Relaxed structures from a DFT study of Al on Mo's site paired with one Mo vacancy in Al5Mo (R-3c)

They can include metastable forms and reference structures, such as a clean host or a free molecule. Learned potentials proposed many of the starting structures, and made any amorphous part.

A periodic cell (Al161Mo30), relaxed in r2SCAN:
191
Lattice="9.8071 5.6621 8.7374 -9.8071 5.6621 8.7374 0 -11.3243 8.7374" pbc="T T T"
Al -1.599 -0.068 2.207
Al 0.781 1.394 2.206
Al -0.003 -2.85 4.298
Al -2.46 1.392 4.332
Al 2.455 1.41 4.318
Mo -2.449 -1.422 4.371
Mo 2.449 -1.425 4.373
Al 0 -0.014 4.442
Mo 0.001 2.817 4.389
Al -0.772 -4.281 6.546
Al 1.61 -2.811 6.549
Al -0.845 -1.484 6.547
Al 4.129 4.245 6.55
Al 4.058 -1.465 6.555
Al -3.252 -0.034 6.567
Al 1.684 -0.009 6.556
Al -0.852 1.441 6.562
Al 4.062 1.46 6.555
Al -3.297 2.776 6.56
Al 1.604 2.783 6.559
Al -0.771 4.243 6.562
Mo -0.01 -11.304 8.741
Al 0.053 -8.517 8.671
Mo 2.429 -7.076 8.739
Al -2.441 -4.19 8.654
Al 2.454 -4.247 8.678
Mo 0.001 -2.847 8.742
Al -4.913 0.035 8.666
Al 0.001 -0.007 8.68
Al 4.905 0 8.678
Mo -7.36 1.424 8.734
Mo -2.449 1.411 8.746
Mo 2.451 1.413 8.733
Al -7.356 4.248 8.677
Al -2.452 4.242 8.68
Al 2.455 4.249 8.679
Al 7.353 4.241 8.682
Mo -4.908 5.661 8.748
Mo 0.005 5.666 8.743
Al -2.425 -7.107 8.751
Al 0.036 -5.627 8.804
Al -2.431 -1.39 8.805
Al 2.448 -1.421 8.8
Al -4.905 2.831 8.798
Al 0 2.826 8.801
Al 4.904 2.837 8.799
Al 3.28 -8.447 10.923
Al 0.797 -7.121 10.926
Al 3.197 -5.664 10.919
Al -4.043 -4.218 10.89
Al 0.836 -4.179 10.945
Al -1.658 -2.855 10.924
Al 3.298 -2.875 10.92
Al -4.165 -1.465 10.873
Al 0.758 -1.416 10.924
Al 5.674 -1.413 10.916
Al -6.48 -0.019 10.898
Al 3.295 0.045 10.917
Al 8.185 0.05 10.923
Al -1.596 0.063 10.94
Al -4.051 1.363 10.934
Al 0.855 1.373 10.926
Al 5.74 1.385 10.92
Al -6.585 2.812 10.923
Al -1.673 2.834 10.927
Al 3.229 2.833 10.925
Al 8.12 2.823 10.923
Al -8.964 4.277 10.921
Al -4.058 4.287 10.926
Al 0.85 4.294 10.919
Al 5.745 4.299 10.927
Al -6.512 5.61 10.928
Al -1.607 5.618 10.92
Al 3.305 5.635 10.918
Al -4.141 7.079 10.923
Al -1.599 -8.488 10.954
Al -4.041 -7.14 10.956
Al -1.676 -5.665 10.956
Al 4.895 -5.664 13.029
Al -7.343 -1.437 13.024
Al -2.465 -1.411 13.047
Al 2.459 -1.418 13.033
Al -4.902 2.825 13.049
Al 0.023 2.832 13.047
Al -2.451 7.08 13.043
Al 2.451 7.09 13.038
Mo -4.905 -8.481 13.112
Mo 4.898 -8.492 13.103
Al -4.897 -5.653 13.062
Al 0.003 -5.661 13.066
Mo -2.444 -4.253 13.122
Mo 2.448 -4.248 13.103
Mo 7.347 -4.246 13.092
Al -4.9 -2.845 13.108
Al 4.9 -2.833 13.146
Al 7.347 -1.393 13.068
Mo -4.896 -0.003 13.108
Mo 0.008 0.003 13.111
Mo 4.899 0.005 13.09
Al 4.903 2.844 13.083
Mo -2.447 4.245 13.107
Mo 2.452 4.263 13.093
Al -2.448 -7.087 13.167
Al 2.437 -7.08 13.167
Al -0.013 -2.825 13.178
Al -7.346 1.395 13.154
Al -2.442 1.415 13.18
Al 2.464 1.413 13.163
Al 7.344 1.435 13.155
Al -4.903 5.658 13.168
Al 0.002 5.667 13.16
Al 4.899 5.668 13.166
Al -5.67 -7.064 15.292
Al -8.208 -5.598 15.293
Al -3.293 -5.625 15.298
Al 1.602 -5.621 15.29
Al 6.505 -5.63 15.27
Al -5.737 -4.286 15.28
Al -0.845 -4.289 15.299
Al 4.051 -4.307 15.266
Al 8.944 -4.241 15.291
Al -8.1 -2.826 15.268
Al -3.228 -2.831 15.284
Al 1.689 -2.834 15.286
Al 6.581 -2.823 15.267
Al -5.737 -1.39 15.279
Al -0.853 -1.372 15.286
Al 4.096 -1.377 15.278
Al 8.96 -1.362 15.27
Al -8.175 -0.053 15.265
Al 1.615 -0.071 15.276
Al -3.294 -0.045 15.293
Al 6.485 0.017 15.292
Al -5.668 1.408 15.286
Al -0.744 1.418 15.29
Al 4.154 1.462 15.308
Al -3.291 2.876 15.292
Al 1.665 2.882 15.3
Al 6.449 2.924 15.316
Al -0.827 4.201 15.287
Al 4.059 4.193 15.32
Al -3.213 5.661 15.288
Al 1.685 5.68 15.277
Al -0.84 7.13 15.285
Al 4.044 7.148 15.277
Al -3.296 8.45 15.283
Al 1.607 8.469 15.288
Al 4.863 -2.857 17.408
Al -4.907 -2.832 17.413
Al 0.004 -2.823 17.411
Al -2.446 1.418 17.41
Al 2.429 1.395 17.4
Al -0.003 5.664 17.415
Mo 4.912 -5.643 17.465
Al 7.356 -4.304 17.537
Al -7.346 -4.249 17.53
Al -2.454 -4.244 17.534
Al 2.448 -4.245 17.533
Mo -2.451 -1.414 17.478
Mo 2.466 -1.425 17.475
Al -4.91 -0.004 17.532
Al 0.005 0.001 17.532
Mo -4.907 2.828 17.467
Mo 0.003 2.83 17.467
Al -2.448 4.25 17.531
Al 2.422 4.259 17.541
Mo -2.449 7.084 17.463
Al -0.001 8.496 17.535
Al 4.868 -0.007 17.555
Al -4.063 1.46 19.648
Al 3.351 2.749 19.605
Al 0.767 -4.239 19.658
Al 5.698 -4.225 19.666
Al -1.604 -2.782 19.654
Al 3.286 -2.771 19.672
Al -4.064 -1.46 19.655
Al 0.847 -1.437 19.659
Al -1.685 0.007 19.656
Al 3.226 0.049 19.659
Al 0.833 1.473 19.672
Al -1.62 2.804 19.658
Al 0.746 4.245 19.663
Al 0.855 7.016 19.653
Mo 0.001 -2.82 21.84
Al -0.006 0.017 21.786
Mo 2.448 1.416 21.843
Mo -0.001 5.662 21.834
Al -2.45 -1.415 21.894
Al 2.456 -1.391 21.913
Al 0.001 2.837 21.897
Al -0.772 -1.395 24.027

A periodic cell (Al161Mo30), relaxed in r2SCAN:
191
Lattice="9.8071 5.6621 8.7374 -9.8071 5.6621 8.7374 0 -11.3243 8.7374" pbc="T T T"
Al -1.59 -0.067 2.204
Al 0.794 1.388 2.2
Al -0.008 -2.847 4.31
Al -2.451 1.405 4.327
Al 2.455 1.418 4.316
Mo -2.451 -1.415 4.367
Mo 2.449 -1.421 4.371
Al 0 -0.007 4.446
Mo -4.909 2.827 4.383
Mo 0.002 2.82 4.378
Al 1.595 -2.799 6.549
Al 4.056 -1.461 6.549
Al -0.806 -4.285 6.558
Al -0.849 -1.474 6.554
Al -3.214 -0.006 6.557
Al 1.683 0.001 6.552
Al -5.742 1.445 6.561
Al -0.849 1.475 6.557
Al 4.057 1.463 6.555
Al -3.306 2.769 6.573
Al 1.596 2.8 6.558
Al -5.667 4.236 6.572
Al 4.125 4.245 6.553
Mo -0.004 -11.314 8.739
Al 0.062 -8.532 8.656
Al -2.437 -7.067 8.749
Mo 2.427 -7.074 8.737
Al -2.453 -4.184 8.719
Al 2.436 -4.242 8.683
Mo -0.006 -2.836 8.734
Mo 4.893 -2.837 8.731
Al -4.889 -0.02 8.683
Al 0 0.005 8.663
Al 4.902 -0.001 8.673
Mo -7.353 1.411 8.738
Mo -2.451 1.411 8.743
Mo 2.45 1.42 8.735
Al -7.357 4.247 8.681
Al 7.357 4.239 8.679
Al -2.463 4.256 8.682
Al 2.453 4.252 8.683
Al 0.029 -5.63 8.802
Al -2.442 -1.413 8.798
Al 2.45 -1.417 8.791
Al -4.901 2.821 8.813
Al 4.904 2.838 8.798
Al -0.011 2.85 8.796
Mo -4.909 5.655 8.752
Mo 0.012 5.669 8.752
Al -1.59 -8.476 10.931
Al 0.804 -7.148 10.907
Al 3.178 -5.663 10.921
Al 5.739 -4.204 10.918
Al 3.285 -2.875 10.923
Al -4.101 -1.484 10.939
Al 0.778 -1.398 10.91
Al 5.671 -1.419 10.916
Al -6.499 0.027 10.916
Al 3.295 0.046 10.914
Al -1.588 0.069 10.912
Al -4.053 1.348 10.924
Al 0.843 1.388 10.916
Al 5.747 1.374 10.912
Al -6.588 2.826 10.922
Al -1.689 2.844 10.917
Al 3.221 2.836 10.92
Al 8.12 2.824 10.922
Al -8.964 4.276 10.925
Al -4.059 4.288 10.926
Al 0.845 4.296 10.925
Al 5.755 4.312 10.92
Al -6.509 5.615 10.93
Al -1.616 5.626 10.917
Al 3.309 5.632 10.926
Al 0.767 7.08 10.93
Al -4.04 -7.068 10.965
Al -1.68 -5.623 10.995
Al -4.004 -4.23 10.965
Al 0.79 -4.176 10.963
Al -1.601 -2.882 10.977
Al 4.891 -5.666 13.027
Al -7.349 -1.419 13.032
Al -2.446 -1.368 13.047
Al 2.471 -1.413 13.05
Al -4.904 2.825 13.043
Al -0.002 2.83 13.044
Al 4.906 2.84 13.033
Al -2.453 7.079 13.043
Mo 4.894 -8.489 13.107
Al -4.942 -5.679 13.057
Al 0.032 -5.682 13.061
Mo 2.452 -4.25 13.104
Al 4.899 -2.833 13.149
Al 7.354 -1.413 13.064
Mo -4.904 -0.003 13.105
Mo 0.007 0.005 13.107
Mo 4.901 0.007 13.085
Al 7.353 1.421 13.145
Mo -2.453 4.243 13.111
Mo 2.455 4.25 13.103
Al 2.455 7.077 13.053
Al -2.455 -7.121 13.172
Al 2.438 -7.081 13.163
Al -4.927 -2.818 13.175
Al 0.05 -2.807 13.193
Al -7.355 1.411 13.157
Al -2.45 1.418 13.164
Al 2.448 1.414 13.16
Al -4.904 5.663 13.165
Al -0.001 5.663 13.165
Al 4.915 5.676 13.165
Al -0.8 -7.029 15.282
Al -8.193 -5.604 15.291
Al -3.286 -5.586 15.258
Al 1.611 -5.614 15.302
Al 6.505 -5.638 15.267
Al -5.683 -4.297 15.273
Al -0.877 -4.305 15.261
Al 4.065 -4.308 15.27
Al 8.951 -4.254 15.284
Al -3.184 -2.858 15.251
Al -8.072 -2.831 15.266
Al 1.742 -2.829 15.308
Al 6.589 -2.835 15.271
Al -5.75 -1.353 15.304
Al -0.867 -1.421 15.278
Al 4.122 -1.363 15.3
Al 8.976 -1.369 15.266
Al 1.614 -0.061 15.29
Al -8.193 -0.036 15.276
Al -3.307 -0.04 15.306
Al 6.513 -0.023 15.27
Al -5.685 1.42 15.287
Al -0.768 1.397 15.29
Al 4.129 1.431 15.27
Al -3.298 2.873 15.291
Al 1.608 2.873 15.281
Al 6.505 2.887 15.277
Al -0.843 4.197 15.288
Al 4.066 4.21 15.286
Al -3.217 5.662 15.288
Al 1.686 5.659 15.29
Al -0.842 7.125 15.289
Al -3.296 8.449 15.284
Al 1.611 8.449 15.296
Al 4.865 -2.856 17.41
Al -4.892 -2.828 17.412
Al 0.004 -2.843 17.411
Al -2.453 1.413 17.417
Al 2.442 1.414 17.404
Al 0 5.66 17.411
Mo 4.916 -5.648 17.472
Al -7.328 -4.252 17.528
Al 7.363 -4.307 17.534
Al -2.453 -4.248 17.481
Al 2.454 -4.247 17.547
Mo -2.459 -1.413 17.479
Mo 2.477 -1.412 17.485
Al -4.919 0 17.55
Al -0.004 -0.02 17.531
Al 4.864 0.047 17.542
Mo 0.004 2.822 17.464
Mo 4.904 2.818 17.466
Al -2.453 4.244 17.53
Al 2.457 4.242 17.529
Mo -2.452 7.082 17.466
Al 0 8.494 17.534
Al -1.611 -2.798 19.647
Al 3.299 2.768 19.645
Al 0.77 4.242 19.648
Al -4.13 -4.242 19.653
Al 5.705 -4.193 19.657
Al -6.515 -2.789 19.652
Al 3.292 -2.774 19.68
Al -4.065 -1.461 19.657
Al 0.828 -1.463 19.654
Al -1.689 -0.003 19.656
Al 3.168 0.002 19.666
Al 0.825 1.454 19.657
Al -1.612 2.79 19.656
Al -1.613 5.702 19.651
Al 0.846 7.027 19.654
Mo 0.003 -2.824 21.85
Al -0.003 0.009 21.782
Mo -2.46 1.413 21.83
Mo 2.451 1.411 21.838
Mo 0.007 5.655 21.823
Al -2.45 -1.419 21.891
Al 2.445 -1.413 21.916
Al 0.009 2.829 21.887
Al -0.767 -1.401 24.027

A periodic cell (Al161Mo30), relaxed in r2SCAN:
191
Lattice="9.8071 5.6621 8.7374 -9.8071 5.6621 8.7374 0 -11.3243 8.7374" pbc="T T T"
Al -1.592 -0.061 2.202
Al 0.778 1.4 2.206
Al -0.004 -2.851 4.297
Al -2.455 1.401 4.329
Al 2.454 1.41 4.321
Mo 2.446 -1.427 4.378
Al 0.001 -0.008 4.438
Mo 0.004 2.811 4.401
Mo 4.897 2.831 4.37
Al -0.786 -4.291 6.533
Al -0.842 -1.477 6.536
Al -3.251 -0.028 6.549
Al 1.592 -2.812 6.559
Al 4.048 -1.465 6.562
Al 1.683 -0.007 6.558
Al -0.856 1.441 6.566
Al 4.061 1.465 6.559
Al -3.295 2.777 6.557
Al 1.603 2.784 6.565
Al -0.777 4.246 6.559
Mo -0.004 -11.308 8.739
Al 0.044 -8.524 8.682
Al -2.443 -7.093 8.748
Mo 2.416 -7.078 8.743
Al -2.481 -4.256 8.66
Al 2.441 -4.251 8.684
Mo -0.064 -2.867 8.742
Mo 4.897 -2.834 8.736
Al -0.004 -0.013 8.681
Al 4.905 -0.003 8.672
Al -4.911 0.057 8.68
Mo -7.343 1.401 8.732
Mo 2.447 1.408 8.736
Al -7.354 4.247 8.676
Al -2.454 4.241 8.682
Al 7.358 4.246 8.672
Al 2.455 4.256 8.676
Mo 0.001 5.658 8.745
Al 0.026 -5.646 8.802
Al -2.426 -1.388 8.806
Al 2.438 -1.428 8.804
Mo -2.466 1.388 8.751
Al -4.904 2.837 8.797
Al -0.003 2.824 8.804
Al 4.905 2.842 8.795
Mo -4.911 5.657 8.751
Al 3.277 -8.446 10.927
Al 0.79 -7.122 10.938
Al 3.192 -5.667 10.925
Al -4.043 -4.286 10.893
Al 0.829 -4.189 10.947
Al -6.488 -2.905 10.934
Al -1.665 -2.874 10.944
Al 3.297 -2.879 10.927
Al 0.749 -1.429 10.925
Al 5.68 -1.419 10.92
Al -6.491 -0.009 10.923
Al 3.291 0.038 10.916
Al 8.194 0.044 10.923
Al -8.95 1.354 10.915
Al -4.057 1.383 10.947
Al 0.848 1.366 10.924
Al 5.743 1.382 10.912
Al -6.586 2.814 10.924
Al -1.68 2.83 10.929
Al 3.221 2.834 10.914
Al 8.124 2.826 10.915
Al -8.963 4.28 10.923
Al -4.06 4.291 10.931
Al 0.849 4.295 10.918
Al 5.746 4.314 10.91
Al -6.514 5.609 10.931
Al -1.609 5.616 10.923
Al 3.302 5.643 10.909
Al -4.143 7.08 10.926
Al -1.607 -8.474 10.964
Al -1.69 -5.68 10.968
Al -4.13 -1.421 10.956
Al -1.604 0.058 10.951
Al -4.897 -5.66 13.049
Al 4.893 -5.656 13.034
Al -7.344 -1.427 13.047
Al 2.462 -1.422 13.043
Al 0.017 2.831 13.046
Al 4.9 2.845 13.044
Al -2.45 7.081 13.044
Al 2.453 7.097 13.029
Mo -4.902 -8.48 13.109
Al 0 -5.662 13.072
Mo -7.346 -4.253 13.105
Mo -2.442 -4.248 13.14
Mo 2.449 -4.249 13.106
Al -4.889 -2.857 13.136
Al -2.448 -1.41 13.074
Al 7.356 -1.407 13.064
Mo -4.896 0.005 13.129
Mo 0.003 -0.001 13.108
Mo 4.9 0.005 13.085
Al 7.352 1.42 13.138
Al -4.906 2.832 13.058
Mo -2.448 4.245 13.111
Mo 2.453 4.261 13.083
Mo 7.359 4.25 13.086
Al 4.908 5.69 13.14
Al -2.468 -7.084 13.155
Al 2.438 -7.081 13.172
Al -0.011 -2.831 13.183
Al 4.892 -2.819 13.169
Al -7.348 1.403 13.16
Al -2.443 1.418 13.187
Al 2.452 1.411 13.154
Al -4.905 5.66 13.174
Al -0.001 5.668 13.157
Al 6.494 2.899 15.241
Al 4.058 4.24 15.249
Al -5.669 -7.066 15.288
Al 4.133 -7.068 15.289
Al -8.205 -5.604 15.288
Al -3.29 -5.625 15.303
Al 1.6 -5.62 15.29
Al 6.507 -5.621 15.268
Al -5.733 -4.292 15.286
Al -0.842 -4.286 15.307
Al 4.049 -4.288 15.278
Al 8.944 -4.242 15.29
Al -8.104 -2.835 15.272
Al -3.225 -2.831 15.301
Al 1.689 -2.834 15.284
Al 6.584 -2.82 15.27
Al -5.741 -1.389 15.293
Al -0.844 -1.376 15.296
Al 8.971 -1.374 15.259
Al 4.104 -1.325 15.34
Al -8.178 -0.052 15.267
Al 1.606 -0.074 15.271
Al -3.294 -0.045 15.305
Al 6.506 0.009 15.273
Al -5.671 1.411 15.297
Al -0.74 1.416 15.293
Al 4.132 1.417 15.261
Al -3.293 2.877 15.297
Al 1.663 2.871 15.287
Al -0.823 4.195 15.289
Al -3.208 5.66 15.291
Al 1.676 5.686 15.265
Al -0.838 7.132 15.285
Al 4.051 7.144 15.266
Al -3.296 8.449 15.285
Al 1.616 8.469 15.281
Al -4.91 -2.834 17.421
Al 0.011 -2.822 17.415
Al 4.85 -2.78 17.412
Al 2.478 1.334 17.387
Al -2.441 1.416 17.414
Al 0 5.664 17.414
Mo 4.92 -5.618 17.464
Al -7.349 -4.252 17.533
Al 7.365 -4.299 17.538
Al -2.451 -4.245 17.542
Al 2.447 -4.236 17.532
Mo -2.456 -1.412 17.484
Mo 2.401 -1.448 17.463
Al -4.912 -0.003 17.543
Al 0.005 -0.006 17.533
Mo 0.05 2.823 17.47
Al 4.894 2.847 17.461
Al -2.441 4.245 17.534
Al 2.412 4.272 17.534
Mo -2.445 7.082 17.465
Al 0.005 8.495 17.533
Al 5.717 -1.435 19.641
Al 3.321 0.03 19.565
Al 0.771 -4.237 19.657
Al 5.693 -4.194 19.654
Al -1.601 -2.782 19.657
Al 3.286 -2.759 19.659
Al -4.063 -1.46 19.663
Al 0.852 -1.43 19.663
Al -1.683 0.004 19.659
Al 0.865 1.444 19.662
Al -4.06 1.464 19.655
Al -1.596 2.793 19.654
Al 0.761 4.239 19.671
Mo 0.004 -2.82 21.839
Al -0.003 0.014 21.783
Mo -2.457 1.417 21.828
Mo 0.01 5.659 21.826
Al -2.45 -1.414 21.897
Al 2.471 -1.378 21.892
Al 0.011 2.826 21.892
Al -0.765 -1.396 24.024

A periodic cell (Al161Mo30), relaxed in r2SCAN:
191
Lattice="9.8071 5.6621 8.7374 -9.8071 5.6621 8.7374 0 -11.3243 8.7374" pbc="T T T"
Al 0.839 -1.372 2.189
Al -1.594 -0.053 2.207
Al 0.776 1.42 2.201
Al -0.006 -2.843 4.304
Al -2.454 1.403 4.323
Al 2.451 1.42 4.315
Mo -2.452 -1.414 4.367
Mo 2.447 -1.42 4.372
Al 0 0 4.444
Mo -4.919 2.838 4.397
Al -0.799 -4.284 6.547
Al 1.598 -2.802 6.549
Al -0.847 -1.472 6.549
Al 1.604 -5.706 6.553
Al -3.218 0 6.552
Al 1.686 0 6.552
Al -5.746 1.45 6.56
Al -0.847 1.471 6.556
Al 4.056 1.466 6.556
Al -3.303 2.773 6.571
Al 1.598 2.801 6.556
Al 6.51 2.791 6.551
Al -5.684 4.232 6.579
Mo -0.004 -11.301 8.743
Al 0.071 -8.504 8.664
Al 2.445 -4.251 8.68
Al -2.449 -4.197 8.693
Mo -0.012 -2.846 8.727
Mo 4.893 -2.841 8.73
Al -4.898 -0.013 8.675
Al 0 -0.001 8.661
Al 4.901 -0.001 8.672
Mo -7.354 1.413 8.739
Mo -2.452 1.413 8.737
Mo 2.447 1.419 8.733
Mo 7.354 1.423 8.728
Al -2.455 4.237 8.704
Al 7.357 4.247 8.683
Al -7.364 4.25 8.687
Al 2.452 4.254 8.683
Al -2.434 -7.027 8.804
Al 0.008 -5.628 8.829
Al -2.454 -1.403 8.782
Al 2.451 -1.421 8.79
Al -4.903 2.821 8.816
Al -0.006 2.843 8.8
Al 4.903 2.841 8.799
Mo -4.91 5.652 8.763
Mo 0.012 5.666 8.76
Al -1.606 -8.401 10.948
Al 3.285 -8.444 10.918
Al 0.809 -7.108 10.904
Al 3.204 -5.663 10.921
Al -3.999 -4.258 10.88
Al 0.809 -4.217 10.939
Al 5.744 -4.201 10.918
Al -1.605 -2.924 10.895
Al 3.285 -2.881 10.924
Al -4.104 -1.478 10.916
Al 0.776 -1.42 10.904
Al 5.671 -1.42 10.913
Al -6.499 0.027 10.915
Al 3.293 0.044 10.909
Al -1.594 0.052 10.898
Al -4.053 1.345 10.923
Al 0.839 1.372 10.916
Al 5.746 1.374 10.908
Al -6.592 2.828 10.925
Al -1.688 2.832 10.921
Al 3.216 2.834 10.918
Al 8.119 2.83 10.921
Al -4.061 4.287 10.934
Al 0.846 4.295 10.928
Al 5.754 4.317 10.919
Al -6.514 5.618 10.934
Al -1.613 5.618 10.93
Al 3.308 5.635 10.927
Al -4.136 7.081 10.929
Al 0.769 7.081 10.936
Al -4 -7.067 10.962
Al 0.008 -5.697 13.013
Al 4.902 -5.658 13.037
Al -2.434 -4.298 13.039
Al -7.353 -1.418 13.03
Al -2.444 -1.369 13.033
Al 2.475 -1.413 13.047
Al -4.904 2.821 13.044
Al -0.002 2.825 13.044
Al 4.904 2.841 13.026
Al -2.453 7.08 13.05
Mo -0.012 -8.479 13.116
Mo 4.892 -8.484 13.112
Al -4.957 -5.691 13.052
Mo -7.342 -4.252 13.097
Mo 2.458 -4.24 13.118
Mo 7.35 -4.24 13.101
Al 4.908 -2.828 13.149
Al 7.356 -1.409 13.065
Mo -4.895 -0.019 13.104
Mo -0.004 -0.024 13.099
Mo 4.897 0.009 13.079
Al 7.352 1.424 13.138
Mo -2.453 4.239 13.114
Mo 2.453 4.249 13.104
Al 2.452 7.082 13.053
Al -2.449 -7.128 13.15
Al 2.445 -7.074 13.162
Al -4.943 -2.815 13.159
Al 0.071 -2.821 13.178
Al -7.355 1.407 13.159
Al -2.45 1.415 13.159
Al 2.444 1.411 13.156
Al -4.906 5.663 13.17
Al -0.001 5.663 13.169
Al 4.909 5.675 13.167
Al 4.127 -7.073 15.294
Al -0.798 -7.041 15.295
Al -8.195 -5.601 15.293
Al -3.296 -5.641 15.319
Al 1.604 -5.619 15.289
Al 6.511 -5.624 15.279
Al -5.693 -4.3 15.283
Al -0.833 -4.301 15.315
Al 4.066 -4.304 15.278
Al 8.958 -4.244 15.295
Al -8.066 -2.834 15.265
Al -3.204 -2.847 15.292
Al 1.741 -2.829 15.314
Al 6.603 -2.815 15.288
Al -5.741 -1.359 15.301
Al -0.85 -1.419 15.285
Al 4.114 -1.363 15.296
Al 8.974 -1.362 15.265
Al 1.612 -0.062 15.287
Al -3.296 -0.038 15.3
Al 6.511 -0.022 15.26
Al -5.68 1.41 15.286
Al -0.767 1.394 15.285
Al 4.123 1.43 15.263
Al -3.297 2.871 15.291
Al 1.607 2.874 15.28
Al 6.504 2.888 15.271
Al -5.751 4.196 15.287
Al -0.844 4.194 15.288
Al 4.061 4.211 15.283
Al -3.215 5.662 15.29
Al 1.683 5.662 15.29
Al -0.844 7.13 15.292
Al 1.606 8.45 15.3
Al -4.899 -2.834 17.43
Al 0.014 -2.834 17.43
Al 4.864 -2.848 17.421
Al -2.45 1.413 17.419
Al 2.437 1.413 17.402
Mo 4.889 2.823 17.446
Al -0.001 5.661 17.41
Mo 4.912 -5.644 17.476
Al -2.451 -4.254 17.515
Al 7.363 -4.294 17.547
Al -7.332 -4.25 17.533
Al 2.454 -4.245 17.549
Mo -7.349 -1.423 17.462
Mo -2.457 -1.422 17.478
Mo 2.466 -1.411 17.483
Al -4.905 -0.005 17.543
Al -0.003 -0.017 17.53
Al 4.85 0.028 17.528
Mo 0.002 2.819 17.463
Al -2.453 4.243 17.53
Al 2.452 4.242 17.526
Al -0.002 8.499 17.536
Al 3.305 2.763 19.636
Al 0.769 4.243 19.644
Al 5.703 -4.185 19.663
Al -1.608 -2.793 19.659
Al 3.305 -2.764 19.681
Al -4.063 -1.462 19.662
Al 0.831 -1.457 19.658
Al -1.687 0 19.659
Al 3.177 0 19.659
Al 0.831 1.457 19.659
Al -1.608 2.793 19.658
Al -1.613 5.705 19.65
Al 0.846 7.029 19.652
Al -0.003 0.016 21.787
Mo 0.012 5.657 21.82
Mo 0.002 -2.82 21.854
Al -2.45 -1.414 21.898
Al 2.437 -1.414 21.915
Al 0.013 2.834 21.887
Al -0.767 -1.394 24.032
